Relaxed point defects in TeZnO4 (P21/c)

Each is one defect in a periodic cell, named by the atoms that it adds and removes. Nearby atoms may have rearranged, and its site needn't be the most stable one. Unless it was free, the lattice is the bulk crystal's, which may come from another functional.

One interstitial O atom (O65Te16Zn16, charge -1, atomic moments summing to 0.9 μB), loosely relaxed in r2SCAN:
97
Lattice="-6.0943 0 9.298 -6.1599 -9.4194 -0.0437 6.1599 -9.4194 0.0437" pbc="T T T"
Zn -3.066 -14.149 0
Te 0.013 -14.125 0.038
Te -6.151 -9.432 -0.037
Zn -3.095 -9.386 -0.002
Te 0.018 -4.707 0
O -0.933 -11.044 0.339
O -1.423 -15.229 0.83
O -4.757 -10.264 0.846
O 1.453 -14.971 0.861
O 4.732 -10.478 0.892
O 1.525 -10.198 0.863
O -1.401 -5.736 0.859
O 1.436 -5.54 0.88
O -2.959 -12.619 1.443
O -6.24 -8.127 1.438
O -0.079 -8.141 1.447
O -2.996 -7.708 1.368
O -2.934 -3.192 1.446
O 3.23 -7.909 1.494
O -0.072 -3.398 1.472
O -0.093 -12.991 1.614
O -2.103 -9.984 1.63
Te -1.511 -16.496 2.325
Zn 1.545 -11.796 2.301
Te -1.554 -11.717 2.282
Te -1.516 -7.082 2.304
Zn 1.556 -7.107 2.314
Zn -4.599 -7.033 2.334
Te -1.516 -2.361 2.325
Zn -4.595 -11.781 2.356
O -0.092 -15.677 3.213
O -2.947 -15.465 3.174
O -0.084 -10.975 3.181
O -6.263 -10.95 3.169
O -0.093 -6.279 3.204
O -2.926 -6.017 3.211
O -2.949 -1.322 3.182
O -3.028 -11.004 3.503
O -4.478 -13.366 3.762
O -1.594 -13.12 3.77
O -4.436 -8.62 3.755
O 1.709 -8.607 3.817
O -7.755 -8.385 3.757
O -1.622 -8.399 3.773
O -4.436 -3.878 3.778
O -1.586 -3.67 3.796
Te -3.016 -14.137 4.628
Zn 0.037 -14.091 4.63
Te -9.188 -9.433 4.609
Zn -6.104 -9.424 4.647
Zn 0.052 -9.433 4.639
Zn -6.11 -14.154 4.653
Te -3.033 -9.458 4.664
Te -3.019 -4.705 4.657
O -4.448 -15.188 5.508
O -1.605 -14.971 5.521
O -4.466 -10.451 5.52
O 1.694 -10.474 5.545
O -7.77 -10.251 5.493
O -4.468 -5.746 5.501
O -1.602 -5.532 5.545
O -1.57 -10.188 5.576
O -3.108 -12.838 6.113
O -5.969 -12.623 6.114
O -9.279 -8.123 6.083
O -3.122 -8.106 6.113
O -5.975 -7.883 6.092
O 0.189 -7.889 6.14
O -3.104 -3.4 6.132
O -5.966 -3.181 6.092
Te -4.53 -11.779 6.95
Zn -7.63 -7.076 6.95
Te -4.551 -16.484 6.978
Zn -7.601 -11.751 7.048
Zn -1.456 -11.763 6.976
Te -4.549 -7.054 6.96
Zn -1.463 -7.055 7.004
Te -4.543 -2.357 6.974
O -5.87 -10.565 7.611
O -5.972 -15.429 7.832
O -3.102 -10.971 7.838
O -9.294 -10.945 7.818
O -3.128 -6.228 7.842
O -5.987 -6.017 7.825
O -5.982 -1.311 7.825
O -3.121 -15.664 7.853
O -7.51 -13.362 8.404
O -7.499 -8.626 8.438
O -10.808 -8.378 8.407
O -4.622 -8.333 8.449
O -7.495 -3.881 8.412
O -4.64 -3.669 8.442
O -4.672 -13.024 8.489
O -1.334 -8.595 8.458
Te -6.031 -9.461 9.238
Zn -2.98 -9.398 9.291
Zn -9.156 -4.713 9.263

One interstitial Zn atom (O64Te16Zn17, charge +2), loosely relaxed in r2SCAN:
97
Lattice="-6.0943 0 9.298 -6.1599 -9.4194 -0.0437 6.1599 -9.4194 0.0437" pbc="T T T"
Zn -3.097 -9.379 -0.018
Te 0.006 -4.697 0.014
O -1.451 -15.195 0.78
O 1.413 -14.935 0.841
O 4.729 -10.481 0.85
O -1.438 -10.442 0.838
O -4.74 -10.242 0.804
O -1.435 -5.767 0.825
O 1.427 -10.223 0.851
O 1.426 -5.542 0.866
O -0.116 -12.805 1.434
O -2.995 -12.603 1.391
O -6.271 -8.14 1.421
O -2.932 -7.891 1.43
O 3.153 -7.914 1.449
O -2.917 -3.184 1.397
O -0.092 -8.118 1.466
O -0.092 -3.411 1.489
Zn 1.595 -11.752 2.125
Te -1.572 -16.502 2.223
Te -1.584 -11.766 2.232
Zn -4.587 -7.082 2.176
Zn -4.629 -11.76 2.278
Te -1.525 -7.046 2.315
Zn 1.536 -7.042 2.347
Te -1.524 -2.341 2.303
O -0.104 -15.633 3.014
O -2.937 -15.419 3.141
O -6.262 -10.924 3.12
O -2.969 -10.703 3.125
O -0.111 -11.019 3.199
O 3.197 -10.694 3.17
O -0.107 -6.226 3.197
O -2.973 -5.997 3.157
O -4.463 -13.288 3.747
O -7.77 -8.311 3.743
O -4.406 -3.839 3.679
O -1.631 -13.065 3.751
O -4.474 -8.556 3.772
O 1.683 -8.58 3.814
O -1.615 -8.356 3.791
O -1.607 -3.63 3.791
Zn 0.151 -12.511 4.47
Te -3.062 -14.123 4.636
Zn -6.123 -9.487 4.559
Te -3.046 -9.411 4.632
Te -3.033 -4.68 4.628
Te 3.111 -9.411 4.675
Zn 0.023 -9.286 4.711
Zn 0.033 -4.691 4.651
Zn -6.228 -6.161 4.819
O -4.49 -15.178 5.47
O -4.484 -10.452 5.475
O 1.661 -10.516 5.517
O -1.61 -10.266 5.485
O -7.78 -10.234 5.451
O -4.444 -5.74 5.524
O -1.628 -5.513 5.513
O -1.707 -14.972 5.599
O -5.984 -7.766 6.031
O -3.122 -12.806 6.104
O -5.986 -12.588 6.068
O -9.303 -8.129 6.095
O -3.125 -8.115 6.137
O 0.163 -7.878 6.145
O -3.15 -3.383 6.127
O -5.981 -3.208 6.267
Zn -7.628 -11.77 6.919
Te -4.568 -16.467 6.961
Te -4.571 -11.764 6.951
Te -4.512 -7.052 7.028
Zn -1.47 -7.039 6.984
Zn -1.51 -11.743 7.102
Zn -7.685 -7.074 7.127
Te -4.521 -2.314 7.053
O -6.001 -15.399 7.773
O -9.248 -10.891 7.818
O -3.163 -10.918 7.835
O -6.005 -10.698 7.801
O 0.171 -10.676 7.842
O -5.978 -6.006 7.823
O -3.17 -15.636 7.866
O -3.102 -6.221 7.876
O -7.52 -13.277 8.396
O -4.66 -13.048 8.438
O -7.517 -8.591 8.41
O -4.664 -8.376 8.419
O -10.827 -8.331 8.412
O -7.506 -3.883 8.422
O -1.356 -8.569 8.455
O -4.641 -3.616 8.496
Te -6.099 -14.121 9.25
Zn -3.016 -14.116 9.3
Te -6.095 -9.409 9.284
Zn -2.998 -9.428 9.284
Te 0.064 -9.405 9.324
Zn -3.013 -4.701 9.301

One interstitial Te atom (O64Te17Zn16, charge +6), loosely relaxed in r2SCAN:
97
Lattice="-6.0943 0 9.298 -6.1599 -9.4194 -0.0437 6.1599 -9.4194 0.0437" pbc="T T T"
O -1.39 -15.138 0.834
O -1.439 -10.471 0.807
O 4.695 -10.524 0.827
O -4.726 -10.259 0.791
O -1.403 -5.774 0.802
O 1.452 -5.558 0.837
O 1.428 -14.933 0.866
O 1.461 -10.38 0.948
O -3.014 -12.665 1.353
O 0.04 -12.733 1.44
O 3.095 -12.593 1.415
O -6.268 -8.142 1.407
O -2.944 -7.869 1.393
O 3.2 -7.87 1.424
O -0.069 -8.184 1.454
O -0.082 -3.432 1.464
Te -1.634 -11.795 2.161
Zn -4.607 -7.122 2.229
Te -1.538 -16.495 2.278
Te 1.576 -11.782 2.279
Zn -4.618 -11.747 2.288
Te -1.529 -7.043 2.263
Zn 1.574 -7.01 2.275
Te -1.44 -2.348 2.258
O -0.08 -15.716 3.143
O -2.931 -15.395 3.138
O -6.262 -10.896 3.125
O 0.002 -10.949 3.131
O 3.072 -10.802 3.124
O -2.91 -10.734 3.124
O -2.987 -5.937 3.102
O -0.094 -6.287 3.18
O -4.547 -3.71 3.644
O -4.46 -13.271 3.749
O -1.542 -13.003 3.729
O -4.486 -8.599 3.708
O 1.716 -8.598 3.73
O -7.82 -8.411 3.702
O -1.662 -8.341 3.742
O -1.622 -3.635 3.702
Zn -6.101 -14.123 4.599
Te -3.07 -14.124 4.638
Zn -6.146 -9.394 4.584
Te -3.083 -9.389 4.613
Zn 0.022 -8.903 4.604
Zn -6.14 -5.104 4.624
Te -2.992 -4.706 4.611
Te -3.086 -18.807 4.684
Zn -0.582 -11.655 4.903
O -7.82 -10.301 5.379
O -4.446 -5.723 5.401
O -4.476 -15.175 5.475
O -1.651 -14.946 5.519
O -4.474 -10.458 5.455
O 1.614 -10.503 5.494
O -1.577 -10.144 5.484
O -1.58 -5.525 5.478
O -5.976 -7.865 6.043
O -3.122 -3.388 6.035
O -3.058 -12.764 6.087
O -5.983 -12.58 6.066
O -9.304 -8.12 6.075
O -3.129 -8.11 6.091
O 0.166 -7.852 6.172
O -5.946 -3.299 6.162
Zn -7.616 -11.768 6.915
Te -4.541 -11.774 6.924
Zn -7.633 -7.075 6.935
Te -4.56 -7.072 6.944
Te -4.55 -16.47 6.962
Zn -1.497 -7.067 6.971
Te -4.518 -2.351 6.991
Zn -1.529 -11.754 7.437
O -3.115 -15.67 7.807
O -6.004 -15.434 7.758
O -9.25 -10.933 7.772
O -5.982 -10.729 7.844
O 0.172 -10.737 7.837
O -3.14 -6.242 7.8
O -5.988 -6.008 7.765
O -3.194 -10.876 7.863
O -4.615 -13.089 8.401
O -7.542 -8.58 8.369
O -1.326 -8.603 8.417
O -10.812 -8.346 8.388
O -4.628 -3.663 8.429
O -7.473 -13.241 8.458
O -4.645 -8.399 8.474
O -7.53 -3.915 8.484
Te -6.051 -14.179 9.184
Zn -9.197 -9.373 9.22
Te -6.123 -9.387 9.228
Zn -9.169 -4.867 9.18
Te -6.07 -18.823 9.272
Zn -2.974 -9.318 9.258
Zn -2.979 -4.778 9.253
Te -6.051 -4.741 9.262

One interstitial Te atom (O64Te17Zn16, charge +4), loosely relaxed in r2SCAN:
97
Lattice="-6.0943 0 9.298 -6.1599 -9.4194 -0.0437 6.1599 -9.4194 0.0437" pbc="T T T"
Zn -3.086 -9.388 0.041
O -1.483 -15.172 0.741
O 4.74 -10.486 0.835
O -4.742 -10.248 0.805
O -1.454 -5.749 0.789
O 1.423 -5.495 0.817
O 1.403 -14.913 0.874
O -1.359 -10.401 0.899
O 1.43 -10.181 0.868
O -0.125 -17.531 1.435
O -3.003 -12.559 1.357
O -2.945 -7.867 1.448
O 3.118 -7.916 1.415
O -2.943 -3.168 1.417
O -0.148 -12.861 1.523
O -0.087 -8.073 1.456
O -0.106 -3.405 1.465
Te -1.613 -16.477 2.137
Zn 1.617 -11.624 2.143
Te -1.605 -11.729 2.221
Zn -4.609 -7.085 2.156
Zn -4.621 -11.797 2.265
Te -1.526 -7.016 2.306
Zn 1.516 -7.021 2.323
Te -1.526 -2.339 2.291
O -0.163 -15.615 3.028
O -2.975 -15.411 3.111
O -6.237 -10.952 3.084
O -2.949 -10.618 3.08
O 3.246 -10.637 3.158
O -0.114 -6.183 3.17
O -2.978 -5.959 3.178
O -0.062 -11.359 3.415
O -4.522 -13.298 3.748
O -7.766 -8.26 3.722
O -1.878 -12.948 3.783
O 1.67 -8.597 3.811
O -4.537 -8.542 3.806
O -1.598 -8.332 3.783
O -4.211 -3.609 3.784
O -1.575 -3.624 3.815
Te 0.096 -13.34 4.385
Te -3.034 -18.793 4.634
Zn -6.127 -14.096 4.602
Zn -6.068 -9.748 4.593
Te -3.043 -9.355 4.625
Te -3.161 -14.167 4.654
Zn -6.529 -6.93 4.712
Te -2.928 -4.717 4.687
Zn 0.037 -9.31 4.773
O -4.501 -5.688 5.44
O -4.53 -15.225 5.464
O -1.616 -14.895 5.464
O -4.422 -10.482 5.465
O 1.714 -10.464 5.546
O -7.77 -10.21 5.454
O -1.62 -10.225 5.482
O -1.546 -5.544 5.566
O -3.153 -12.868 6.145
O -5.985 -12.551 6.077
O -9.256 -8.067 6.08
O -3.131 -8.054 6.118
O -5.984 -3.074 6.056
O -5.97 -7.897 6.195
O 0.175 -7.901 6.179
O -3.113 -3.394 6.165
Te -4.564 -16.484 6.984
Te -4.559 -11.765 6.969
Zn -7.595 -11.732 6.965
Zn -1.46 -7.073 7.024
Te -4.511 -6.996 7.017
Te -4.456 -2.252 7.034
Zn -1.521 -11.676 7.071
Zn -7.688 -7.018 7.279
O -3.184 -15.568 7.841
O -5.992 -15.402 7.796
O -9.205 -10.868 7.849
O -3.157 -10.908 7.842
O 0.188 -10.692 7.797
O -5.972 -10.644 7.799
O -3.097 -6.141 7.825
O -5.994 -5.959 7.781
O -7.497 -13.226 8.417
O -7.536 -8.587 8.449
O -1.347 -8.591 8.439
O -10.797 -8.341 8.421
O -7.506 -3.844 8.37
O -4.675 -3.605 8.389
O -4.669 -13.008 8.483
O -4.628 -8.296 8.453
Te -6.094 -14.107 9.251
Zn -3.021 -14.07 9.305
Zn -2.986 -9.434 9.278
Te 0.073 -9.414 9.317
Te -6.057 -9.348 9.267
Te -6.111 -4.668 9.288
Zn -3.027 -4.635 9.251

One interstitial Te atom (O64Te17Zn16, charge +5, atomic moments summing to 0.9 μB), loosely relaxed in r2SCAN:
97
Lattice="-6.0943 0 9.298 -6.1599 -9.4194 -0.0437 6.1599 -9.4194 0.0437" pbc="T T T"
O -1.406 -15.162 0.816
O -1.451 -10.465 0.78
O 4.728 -10.523 0.833
O -4.725 -10.252 0.786
O -1.404 -5.766 0.806
O 1.452 -5.564 0.833
O 1.423 -14.904 0.877
O 1.436 -10.311 0.894
O -3.035 -12.65 1.342
O -0.073 -12.767 1.429
O -0.084 -8.168 1.444
O -6.262 -8.133 1.407
O -2.947 -7.865 1.392
O 3.202 -7.885 1.436
O -2.96 -3.183 1.38
O -0.056 -3.435 1.461
Te -1.659 -11.775 2.155
Zn -4.601 -7.098 2.234
Te -1.537 -16.492 2.279
Zn -4.611 -11.754 2.288
Te 1.6 -11.786 2.265
Te -1.528 -7.045 2.264
Zn 1.57 -7.024 2.274
Te -1.407 -2.354 2.276
O -0.083 -15.7 3.138
O -2.936 -15.405 3.138
O -6.227 -10.904 3.139
O -0.139 -10.93 3.125
O 3.17 -10.776 3.128
O -2.949 -10.724 3.122
O -2.966 -5.953 3.113
O -0.091 -6.291 3.181
O -1.586 -13.01 3.735
O -4.486 -8.579 3.719
O 1.717 -8.623 3.719
O -7.807 -8.394 3.713
O -1.66 -8.346 3.744
O -4.51 -3.806 3.711
O -1.606 -3.642 3.727
O -4.457 -13.282 3.753
Zn -6.097 -14.135 4.596
Te -3.058 -14.125 4.637
Zn -6.139 -9.388 4.594
Te -3.085 -9.388 4.613
Zn 0.023 -8.922 4.601
Zn -6.109 -5.083 4.617
Te -2.99 -4.715 4.625
Te -3.069 -18.815 4.671
Zn -0.616 -11.669 4.896
O -7.805 -10.286 5.402
O -4.435 -5.752 5.426
O -4.468 -15.181 5.472
O -1.633 -14.948 5.509
O -4.474 -10.46 5.456
O 1.625 -10.521 5.469
O -1.591 -10.151 5.496
O -1.576 -5.537 5.49
O -5.977 -7.869 6.046
O -3.065 -12.777 6.104
O -5.977 -12.595 6.07
O -9.31 -8.123 6.065
O -3.128 -8.118 6.096
O -3.115 -3.401 6.065
O 0.165 -7.848 6.163
O -5.949 -3.294 6.152
Zn -7.618 -11.77 6.916
Te -4.546 -11.772 6.925
Zn -7.632 -7.066 6.922
Te -4.558 -7.075 6.945
Te -4.549 -16.469 6.96
Zn -1.494 -7.062 6.979
Te -4.517 -2.352 6.983
Zn -1.528 -11.741 7.447
O -3.117 -15.664 7.808
O -5.993 -15.428 7.767
O -9.261 -10.919 7.765
O -5.99 -10.715 7.812
O 0.175 -10.73 7.825
O -3.138 -6.25 7.808
O -5.986 -6.007 7.765
O -3.197 -10.876 7.866
O -7.495 -13.268 8.418
O -4.633 -13.061 8.431
O -7.543 -8.564 8.359
O -1.329 -8.604 8.419
O -10.814 -8.341 8.386
O -4.634 -3.661 8.423
O -4.65 -8.382 8.457
O -7.521 -3.92 8.465
Te -6.073 -14.166 9.198
Zn -9.196 -9.365 9.218
Te -6.127 -9.38 9.216
Zn -9.168 -4.855 9.186
Zn -2.988 -4.775 9.243
Te -6.073 -18.822 9.275
Zn -2.981 -9.318 9.266
Te -6.05 -4.744 9.26

O in place of one Zn atom (O65Te16Zn15, charge -2, atomic moments summing to 1.8 μB), loosely relaxed in r2SCAN:
96
Lattice="-6.0943 0 9.298 -6.1599 -9.4194 -0.0437 6.1599 -9.4194 0.0437" pbc="T T T"
Te -0.041 -9.404 0
Zn 3.032 -9.396 0.042
Zn -3.077 -4.73 -0.015
O -3.462 -9.986 0.683
O -1.443 -15.17 0.828
O 1.413 -14.976 0.837
O -1.264 -10.618 0.823
O -1.405 -5.733 0.841
O 4.555 -10.481 0.91
O 1.413 -10.221 0.864
O 1.422 -5.512 0.879
O -4.557 -10.495 1.033
O -2.943 -7.786 1.446
O -0.083 -3.365 1.444
O -0.123 -17.471 1.507
O -0.067 -12.903 1.536
O -2.917 -12.66 1.503
O -0.095 -8.118 1.51
O 3.213 -7.85 1.496
O -2.968 -3.259 1.483
Te -1.516 -16.456 2.333
Te -1.488 -11.785 2.326
Zn 1.556 -11.777 2.324
Zn -4.612 -7.058 2.257
Zn 1.549 -7.069 2.325
Te -1.526 -7.044 2.324
Te -1.552 -2.33 2.287
Zn -4.594 -11.984 2.495
O -6.258 -10.933 3.111
O -0.1 -15.605 3.216
O -2.958 -15.413 3.184
O -0.082 -10.978 3.246
O -2.935 -10.761 3.203
O 3.182 -10.731 3.234
O -0.103 -6.219 3.202
O -2.956 -5.985 3.188
O -4.465 -8.618 3.73
O -4.479 -13.354 3.843
O -1.619 -13.077 3.836
O 1.695 -8.566 3.802
O -7.776 -8.357 3.756
O -1.612 -8.368 3.801
O -4.461 -3.868 3.76
O -1.592 -3.643 3.789
Zn -6.132 -9.404 4.598
Te -3.043 -9.418 4.638
Zn -6.109 -4.728 4.606
Te -3.038 -4.696 4.63
Te -3.015 -14.159 4.691
Zn 0.032 -9.393 4.661
Te 3.107 -9.406 4.687
Zn 0.02 -4.739 4.714
O -4.474 -15.192 5.492
O -4.485 -10.484 5.467
O 1.668 -10.474 5.476
O -7.781 -10.236 5.464
O -1.631 -10.236 5.533
O -4.466 -5.771 5.478
O -1.625 -5.54 5.519
O -1.606 -14.995 5.55
O -5.988 -3.266 6.048
O -3.14 -12.835 6.136
O -6.012 -12.596 6.103
O -9.294 -8.103 6.064
O -3.148 -8.107 6.1
O -5.986 -7.881 6.072
O 0.164 -7.858 6.114
O -3.125 -3.423 6.088
Te -4.594 -2.371 6.901
Te -4.563 -16.477 6.982
Te -4.589 -11.766 6.973
Zn -1.491 -11.797 6.967
Zn -7.676 -11.702 6.989
Zn -7.657 -7.125 7.035
Te -4.573 -7.057 6.967
Zn -1.502 -7.028 6.955
O -9.366 -10.978 7.737
O 0.125 -10.746 7.692
O -3.141 -15.579 7.802
O -6.018 -15.374 7.78
O -3.159 -10.941 7.827
O -5.997 -10.688 7.782
O -3.16 -6.195 7.826
O -6.003 -5.994 7.807
O -7.519 -13.255 8.437
O -7.474 -8.543 8.432
O -1.471 -8.544 8.385
O -10.863 -8.268 8.374
O -4.643 -8.348 8.443
O -7.522 -3.862 8.417
O -4.674 -3.643 8.438
O -4.671 -13.046 8.469
Te -0.011 -9.342 9.21
Te -6.103 -14.121 9.287
Te -6.09 -4.688 9.28
Zn -3.019 -4.682 9.296

O in place of one Zn atom (O65Te16Zn15, charge -1, atomic moments summing to 0.9 μB), loosely relaxed in r2SCAN:
96
Lattice="-6.0943 0 9.298 -6.1599 -9.4194 -0.0437 6.1599 -9.4194 0.0437" pbc="T T T"
Te 0.003 -14.127 0.001
Te -0.044 -9.408 -0.001
O -3.609 -9.956 0.643
O -1.433 -15.201 0.825
O -1.301 -10.594 0.812
O -1.409 -5.733 0.848
O 1.428 -14.972 0.852
O 4.735 -10.457 0.853
O -4.85 -10.366 0.889
O 1.421 -10.225 0.858
O 1.43 -5.525 0.872
O -6.258 -8.134 1.409
O -2.939 -3.168 1.434
O -0.078 -12.898 1.532
O -2.943 -12.644 1.484
O -0.088 -8.128 1.518
O 3.217 -7.892 1.488
O -2.935 -7.806 1.467
O -0.078 -3.397 1.476
Te -1.522 -16.486 2.316
Te -1.508 -11.768 2.302
Zn 1.553 -11.747 2.323
Zn -4.576 -7.057 2.274
Te -1.516 -7.052 2.329
Zn 1.552 -7.071 2.323
Te -1.517 -2.342 2.311
Zn -4.585 -11.928 2.447
O -6.246 -10.941 3.145
O -0.086 -15.667 3.178
O -2.947 -15.43 3.167
O -0.098 -10.961 3.223
O -2.951 -10.752 3.193
O 3.215 -10.695 3.188
O -0.094 -6.226 3.205
O -2.949 -5.972 3.191
O -4.462 -8.608 3.749
O -4.473 -13.347 3.814
O -1.617 -13.081 3.821
O 1.699 -8.572 3.807
O -7.767 -8.356 3.757
O -1.61 -8.363 3.821
O -4.471 -3.854 3.763
O -1.606 -3.637 3.794
Te -3.049 -18.829 4.646
Zn 0.041 -14.128 4.646
Zn -6.119 -9.402 4.628
Te -3.04 -9.42 4.645
Zn 0.031 -9.407 4.649
Te -3.051 -4.694 4.637
Zn -6.128 -14.152 4.66
Te -3.02 -14.156 4.672
O -4.466 -15.208 5.49
O -1.601 -14.988 5.537
O -4.477 -10.486 5.477
O 1.67 -10.48 5.488
O -7.781 -10.246 5.46
O -1.623 -10.242 5.536
O -4.485 -5.754 5.483
O -1.621 -5.525 5.515
O -3.139 -12.849 6.138
O -5.999 -12.611 6.103
O -9.309 -8.131 6.094
O -3.144 -8.104 6.107
O -5.985 -7.881 6.073
O 0.161 -7.886 6.133
O -3.131 -3.424 6.103
O -5.996 -3.185 6.088
Zn -1.505 -7.01 6.94
Te -4.565 -2.359 6.939
Te -4.578 -16.493 6.986
Te -4.581 -11.772 6.975
Zn -1.497 -11.788 6.979
Zn -7.657 -11.726 6.991
Zn -7.654 -7.136 7.02
Te -4.575 -7.063 6.975
O -3.158 -15.643 7.837
O -6.012 -15.386 7.784
O -9.333 -10.974 7.76
O -3.147 -10.951 7.836
O -5.99 -10.702 7.782
O 0.142 -10.695 7.834
O -3.155 -6.198 7.824
O -6.003 -5.992 7.807
O -7.512 -13.277 8.441
O -7.464 -8.538 8.424
O -1.464 -8.54 8.399
O -10.918 -8.298 8.43
O -4.636 -8.346 8.446
O -7.517 -3.866 8.42
O -4.676 -3.642 8.45
O -4.662 -13.055 8.473
Te -0.021 -9.326 9.224
Zn -3.059 -9.42 9.309
Zn -9.164 -4.729 9.274
Te -6.091 -4.703 9.286
Zn -3.015 -4.688 9.3

O in place of one Zn atom (O65Te16Zn15, charge +1, atomic moments summing to 0.9 μB), loosely relaxed in r2SCAN:
96
Lattice="-6.0943 0 9.298 -6.1599 -9.4194 -0.0437 6.1599 -9.4194 0.0437" pbc="T T T"
Te -0.005 -14.144 0.001
Zn 3.115 -9.427 0.023
Zn 3.08 -4.728 0.04
Te 0.062 -9.518 0.088
O -2.582 -8.805 0.33
O -1.243 -10.723 0.743
O -1.431 -15.239 0.806
O 1.434 -14.995 0.839
O -4.775 -10.348 0.814
O 4.724 -10.486 0.88
O 1.52 -10.29 0.913
O -1.385 -5.744 0.883
O 1.426 -5.559 0.865
O -2.886 -7.693 1.185
O -2.943 -3.212 1.447
O -2.948 -12.649 1.479
O -0.106 -8.176 1.539
O -6.238 -8.146 1.46
O 3.215 -7.915 1.499
O -0.077 -3.417 1.482
O -0.087 -12.959 1.569
Te -1.525 -16.499 2.318
Zn -4.588 -11.762 2.277
Te -1.507 -11.808 2.318
Zn -4.668 -7.019 2.319
Te -1.52 -2.364 2.302
Zn 1.567 -11.822 2.36
Zn 1.599 -7.07 2.355
Te -1.428 -7.002 2.381
O -6.243 -10.952 3.148
O -2.937 -10.684 3.105
O -2.967 -6.069 3.097
O -0.131 -15.642 3.205
O -2.955 -15.414 3.15
O -0.086 -10.963 3.19
O -0.017 -6.21 3.248
O -2.942 -1.323 3.179
O -4.47 -8.578 3.723
O -4.469 -3.936 3.745
O -4.494 -13.26 3.785
O -1.639 -13.042 3.844
O 1.69 -8.602 3.81
O -7.778 -8.368 3.777
O -1.637 -8.362 3.753
O -1.615 -3.692 3.789
Te -3.073 -14.123 4.639
Zn -6.14 -9.412 4.607
Te -3.069 -9.429 4.622
Zn -6.133 -14.101 4.681
Zn 0.021 -14.109 4.653
Zn 0.032 -9.436 4.663
Te -3.056 -4.734 4.652
Te -3.056 -0.011 4.654
O -4.502 -10.497 5.438
O -4.487 -15.187 5.475
O -1.63 -14.932 5.501
O 1.672 -10.498 5.511
O -7.784 -10.27 5.487
O -1.637 -10.246 5.49
O -4.503 -5.815 5.468
O -1.639 -5.603 5.482
O -3.169 -12.84 6.146
O -6.04 -12.582 6.132
O -3.181 -8.159 6.131
O -9.306 -8.128 6.09
O 0.14 -7.886 6.11
O -3.145 -3.451 6.113
O -6.001 -3.202 6.086
O -6.059 -7.944 6.164
Zn -7.699 -6.951 6.85
Te -4.6 -16.502 6.98
Zn -7.68 -11.761 6.998
Te -4.583 -11.76 6.969
Zn -1.5 -11.782 6.979
Te -4.605 -7.087 6.981
Zn -1.512 -7.108 7.013
Te -4.582 -2.367 6.962
O -3.168 -15.644 7.828
O -6.023 -15.381 7.769
O -9.319 -10.978 7.792
O -3.157 -10.921 7.817
O 0.146 -10.725 7.828
O -6.015 -10.627 7.778
O -3.17 -6.26 7.842
O -6.032 -6.019 7.815
O -10.911 -8.311 8.411
O -7.518 -3.891 8.42
O -4.659 -3.672 8.445
O -7.536 -13.287 8.457
O -4.692 -13.021 8.485
O -1.369 -8.604 8.472
O -4.707 -8.355 8.513
O -7.648 -8.51 8.654
Te -12.226 -9.421 9.227
Zn -3.019 -14.125 9.295
Te -6.081 -4.701 9.293

O in place of one Te atom (O65Te15Zn16, charge -2, atomic moments summing to 1.7 μB), loosely relaxed in r2SCAN:
96
Lattice="-6.0943 0 9.298 -6.1599 -9.4194 -0.0437 6.1599 -9.4194 0.0437" pbc="T T T"
Zn -3.069 -14.139 0.008
Te -0.022 -9.421 0.013
Zn -3.087 -4.711 0.005
Te 0.005 -4.7 0.026
Zn 3.097 -9.567 0.247
O -1.442 -15.155 0.843
O -4.522 -10.485 0.833
O -1.424 -5.785 0.846
O 1.408 -14.951 0.868
O -1.444 -10.466 0.861
O 1.365 -10.283 0.911
O 1.432 -5.542 0.885
O 4.566 -10.528 0.978
O 3.225 -7.871 1.45
O -0.094 -12.822 1.474
O -2.923 -12.645 1.469
O -6.257 -8.099 1.472
O -0.088 -8.114 1.491
O -2.938 -7.886 1.467
O -0.119 -3.451 1.509
O -3.003 -3.318 1.546
Zn -4.68 -7.157 2.194
Te -1.443 -16.54 2.292
Zn -4.633 -11.77 2.305
Te -1.528 -11.775 2.329
Te -1.526 -7.055 2.34
Te -1.572 -2.326 2.287
Zn 1.533 -11.822 2.379
Zn 1.592 -7.067 2.36
O -0.115 -15.601 3.242
O -2.937 -15.466 3.178
O -6.289 -11.006 3.195
O -0.111 -10.955 3.225
O -2.944 -10.741 3.213
O -0.096 -6.233 3.208
O -2.965 -6.019 3.194
O -3.023 -1.368 3.267
O -7.776 -8.411 3.748
O -4.458 -13.301 3.752
O -1.614 -13.072 3.814
O -4.457 -8.602 3.779
O 1.688 -8.596 3.809
O -1.604 -8.364 3.816
O -4.507 -3.89 3.805
O -1.628 -3.653 3.813
Te -3.042 -14.151 4.629
Zn -6.119 -14.082 4.592
Zn -6.135 -9.452 4.559
Te -9.202 -9.415 4.612
Zn -6.13 -4.77 4.616
Te -3.054 -4.69 4.637
Te -3.04 -9.427 4.656
Zn 0.044 -9.399 4.708
O -4.49 -15.164 5.484
O -1.618 -14.933 5.544
O -4.485 -10.455 5.515
O -7.784 -10.235 5.512
O -1.625 -10.244 5.542
O -4.444 -5.762 5.541
O -1.61 -5.487 5.514
O 1.671 -10.426 5.579
O -3.079 -17.448 6.032
O -3.149 -12.813 6.109
O -5.997 -12.587 6.089
O -3.101 -8.112 6.134
O -5.965 -7.894 6.113
O 0.181 -7.849 6.141
O -3.148 -3.388 6.123
O -5.975 -3.219 6.095
Zn -7.667 -11.76 6.941
Zn -1.448 -6.927 6.856
Te -4.514 -16.477 7.004
Zn -1.521 -11.851 6.979
Te -4.579 -11.77 6.979
Te -4.542 -7.087 7.005
Zn -7.633 -7.044 6.969
Te -4.583 -2.336 6.982
O 0.019 -10.776 7.717
O -3.096 -15.501 7.771
O -6.009 -15.415 7.812
O -9.32 -10.954 7.823
O -6.019 -10.72 7.829
O -5.97 -6.019 7.845
O -3.161 -10.955 7.864
O -3.094 -6.281 7.877
O -1.301 -8.834 8.276
O -10.617 -8.281 8.319
O -7.522 -13.285 8.409
O -7.519 -8.578 8.431
O -7.513 -3.898 8.432
O -4.678 -13.066 8.451
O -4.634 -8.4 8.477
O -4.661 -3.655 8.464
O -0.232 -9.364 8.647
Te -6.111 -14.133 9.292
Zn -9.293 -9.341 9.255
